Relaxed crystal structures

SrGe (P21/c), relaxed in r2SCAN:
{"group": "P2_1/c", "cell": {"a": 6.39, "b": 6.32, "c": 12.076, "beta": 111.03}, "sites": [["Sr", "4e", 0.2048, 0.4077, 0.3184], ["Sr", "4e", 0.2582, 0.6723, 0.0332], ["Ge", "4e", 0.3239, 0.9088, 0.2844], ["Ge", "4e", 0.3177, 0.1748, 0.113]]}

RaGe (P212121), relaxed in r2SCAN:
{"group": "P2_12_12_1", "cell": {"a": 6.963, "b": 6.786, "c": 12.14}, "sites": [["Ra", "4a", 0.4039, 0.9154, 0.0387], ["Ra", "4a", 0.1498, 0.6617, 0.3255], ["Ge", "4a", 0.314, 0.1602, 0.2809], ["Ge", "4a", 0.4178, 0.4219, 0.1276]]}

CaGe (P21/c), relaxed in r2SCAN:
{"group": "P2_1/c", "cell": {"a": 6.145, "b": 5.999, "c": 11.503, "beta": 112.18}, "sites": [["Ca", "4e", 0.2076, 0.4038, 0.3166], ["Ca", "4e", 0.2523, 0.6684, 0.0333], ["Ge", "4e", 0.3186, 0.9043, 0.2877], ["Ge", "4e", 0.3035, 0.1699, 0.1053]]}

NaGe (I41/a), relaxed in r2SCAN:
{"group": "I4_1/a", "origin": 2, "cell": {"a": 10.615, "c": 6.181}, "sites": [["Na", "16f", 0.0758, 0.8897, 0.0883], ["Ge", "16f", 0.1152, 0.9541, 0.603]]}
